Relaxed structures from a DFT study of the reaction O-SiH2I* + H2O + H2O → O-SiH2(OH)* + HI + H2O (co-reactant's ligand exchange; following O-H* + SiH2I2 → O-SiH2I* + HI; the grafted Si is bonded to one O of the surface) on α-cristobalite SiO2(101) with 4.9 single silanols per nm²

They can include metastable forms and reference structures, such as a clean host or a free molecule. Learned potentials proposed many of the starting structures, and made any amorphous part.

A slab (H18O65Si33), relaxed in r2SCAN+rVV10 with the first 40 atoms held:
116
Lattice="12.8567 0 0 -2.0524 12.6918 0 0 0 27.5" pbc="T T F"
H 7.08 2.814 6
H 3.353 5.987 6
H -0.375 9.16 6
H 8.755 12.333 6
H 1.73 0.184 6.474
H 10.859 3.357 6.474
H 7.132 6.53 6.474
H 3.405 9.703 6.474
O 5.86 1.102 7.332
O 2.133 4.275 7.332
O 11.262 7.448 7.332
O 7.535 10.621 7.332
Si 6.589 2.542 7.355
Si 2.862 5.715 7.355
Si -0.866 8.888 7.355
Si 8.264 12.061 7.355
Si 2.254 0.294 7.843
O 9.266 0.518 7.774
Si 11.383 3.467 7.843
O 5.539 3.691 7.774
Si 7.656 6.64 7.843
O 1.812 6.864 7.774
Si 3.929 9.813 7.843
O 10.942 10.037 7.774
O 0 2.816 7.898
O 9.129 5.989 7.898
O 5.402 9.162 7.898
O 1.675 12.335 7.898
Si 5.232 0.017 8.345
O 2.383 1.84 8.29
Si 1.505 3.19 8.345
O 11.512 5.013 8.29
Si 10.634 6.363 8.345
O 7.785 8.186 8.29
Si 6.907 9.536 8.345
O 4.058 11.358 8.29
O 7.806 2.577 8.414
O 4.078 5.75 8.414
O 0.351 8.923 8.414
O 9.48 12.096 8.414
Si 1.649 8.063 8.85
Si 10.774 11.238 8.844
Si 9.11 1.721 8.851
O 10.409 2.678 8.862
Si 5.378 4.892 8.854
O 6.679 5.85 8.862
O 2.949 9.023 8.867
O -0.771 12.184 8.868
O 5.211 0.614 9.843
O 1.556 3.847 9.816
O 10.69 7.025 9.812
O 6.902 10.177 9.831
O 5.212 4.305 10.35
O 1.452 7.468 10.339
O 10.52 10.659 10.329
O 8.962 1.151 10.356
O 0.251 2.103 11.243
O 9.259 5.336 11.194
Si 0.943 3.566 11.275
Si 10.039 6.751 11.255
O 5.516 8.55 11.336
Si 6.316 9.954 11.319
Si 4.672 0.451 11.351
O 1.863 11.718 11.525
O -0.136 4.715 11.63
O 9.015 7.941 11.613
O 3.651 1.647 11.699
O 5.332 11.167 11.732
Si 11.102 10.809 11.826
Si 9.523 1.382 11.861
Si 5.741 4.533 11.867
Si 1.978 7.628 11.86
O -0.281 10.143 11.876
O 3.456 7.016 12.033
O 10.995 0.759 12.066
O 7.213 3.903 12.08
O 9.632 2.949 12.228
O 5.874 6.103 12.209
Si 8.752 4.298 12.336
O 2.084 9.189 12.273
O -1.572 12.355 12.251
O 5.927 0.556 12.355
Si 12.546 1.07 12.363
O 2.108 3.651 12.39
O 11.208 6.751 12.373
Si 4.976 7.436 12.386
O 7.532 9.965 12.385
Si 1.202 10.529 12.376
Si -0.348 5.868 12.749
Si 3.424 2.807 12.816
O 0.945 6.838 12.826
Si 8.815 9.063 12.764
O 10.12 10.025 12.843
Si 5.156 12.366 12.803
O 8.513 0.621 12.859
O 4.711 3.784 12.861
O -0.098 1.723 13.838
O 8.952 4.997 13.797
O 5.034 7.994 13.903
O 1.144 11.031 13.942
H 0.808 1.719 14.178
H 9.844 4.935 14.166
O -0.719 5.199 14.186
O 8.493 8.352 14.188
O 3.059 2.185 14.263
H 8.725 7.421 14.277
H 5.893 8.225 14.272
O 4.883 11.79 14.284
H -0.269 4.384 14.429
H 0.724 10.422 14.557
H 3.706 1.604 14.71
H 2.037 12.213 14.825
O 4.661 0.178 15.272
Si 4.113 12.312 15.632
H 6.882 0.761 16.234
H 4.038 11.147 16.537

A slab (H18O65Si33), relaxed in r2SCAN+rVV10 with the first 40 atoms held:
116
Lattice="12.8567 0 0 -2.0524 12.6918 0 0 0 27.5" pbc="T T F"
H 7.08 2.814 6
H 3.353 5.987 6
H -0.375 9.16 6
H 8.755 12.333 6
H 1.73 0.184 6.474
H 10.859 3.357 6.474
H 7.132 6.53 6.474
H 3.405 9.703 6.474
O 5.86 1.102 7.332
O 2.133 4.275 7.332
O 11.262 7.448 7.332
O 7.535 10.621 7.332
Si 6.589 2.542 7.355
Si 2.862 5.715 7.355
Si -0.866 8.888 7.355
Si 8.264 12.061 7.355
Si 2.254 0.294 7.843
O 9.266 0.518 7.774
Si 11.383 3.467 7.843
O 5.539 3.691 7.774
Si 7.656 6.64 7.843
O 1.812 6.864 7.774
Si 3.929 9.813 7.843
O 10.942 10.037 7.774
O 0 2.816 7.898
O 9.129 5.989 7.898
O 5.402 9.162 7.898
O 1.675 12.335 7.898
Si 5.232 0.017 8.345
O 2.383 1.84 8.29
Si 1.505 3.19 8.345
O 11.512 5.013 8.29
Si 10.634 6.363 8.345
O 7.785 8.186 8.29
Si 6.907 9.536 8.345
O 4.058 11.358 8.29
O 7.806 2.577 8.414
O 4.078 5.75 8.414
O 0.351 8.923 8.414
O 9.48 12.096 8.414
Si 9.107 1.721 8.848
O 10.408 2.676 8.864
Si 5.378 4.891 8.854
O 6.679 5.848 8.863
Si 1.65 8.065 8.853
O 2.953 9.02 8.864
Si 10.779 11.237 8.852
O -0.775 12.193 8.864
O 5.256 0.649 9.829
O 1.526 3.834 9.823
O 10.664 7.014 9.818
O 6.904 10.168 9.832
O 8.932 1.149 10.349
O 5.193 4.305 10.348
O 10.573 10.664 10.348
O 1.45 7.494 10.351
O 9.179 5.372 11.221
Si 4.586 0.41 11.273
O 0.085 2.174 11.252
Si 0.862 3.596 11.268
Si 9.98 6.78 11.254
O 5.463 8.542 11.31
Si 6.256 9.952 11.293
O 1.741 11.69 11.256
O 3.574 1.625 11.601
O -0.159 4.8 11.603
O 8.974 7.997 11.579
O 5.26 11.18 11.633
Si 9.416 1.392 11.874
Si 5.669 4.527 11.882
Si 1.932 7.692 11.885
Si 11.063 10.868 11.878
O 7.143 3.919 12.132
O 3.397 7.066 12.112
O -0.323 10.245 12.092
O 10.875 0.766 12.152
O 9.541 2.961 12.231
O 5.784 6.095 12.235
O 2.057 9.258 12.269
O -1.662 12.434 12.251
O 5.742 0.429 12.406
Si 12.429 1.126 12.383
O 2.026 3.619 12.392
Si 8.684 4.324 12.361
O 11.135 6.785 12.386
Si 4.935 7.459 12.403
O 7.437 9.98 12.399
Si 1.215 10.63 12.369
Si 3.346 2.751 12.746
Si -0.399 5.926 12.745
Si 8.748 9.098 12.749
O 8.357 0.638 12.836
O 4.621 3.741 12.833
O 0.873 6.919 12.835
O 10.02 10.096 12.843
Si 5.043 12.314 12.769
O 8.914 5.007 13.823
O 1.398 11.307 13.842
O -0.202 1.786 13.856
O 5.079 8.058 13.9
H 0.705 1.757 14.19
O 2.986 2.033 14.163
H 9.818 4.968 14.165
O -0.763 5.215 14.164
H 5.971 8.21 14.236
O 8.42 8.355 14.155
O 4.831 11.642 14.218
H 8.735 7.452 14.273
H 2.213 11.094 14.307
H 3.403 1.185 14.352
H -0.326 4.385 14.378
H 6.622 10.258 15.354
H 9.242 0.366 15.502
Si 5.69 11.381 15.598
O 8.541 0.031 16.066
H 4.719 11.087 16.665
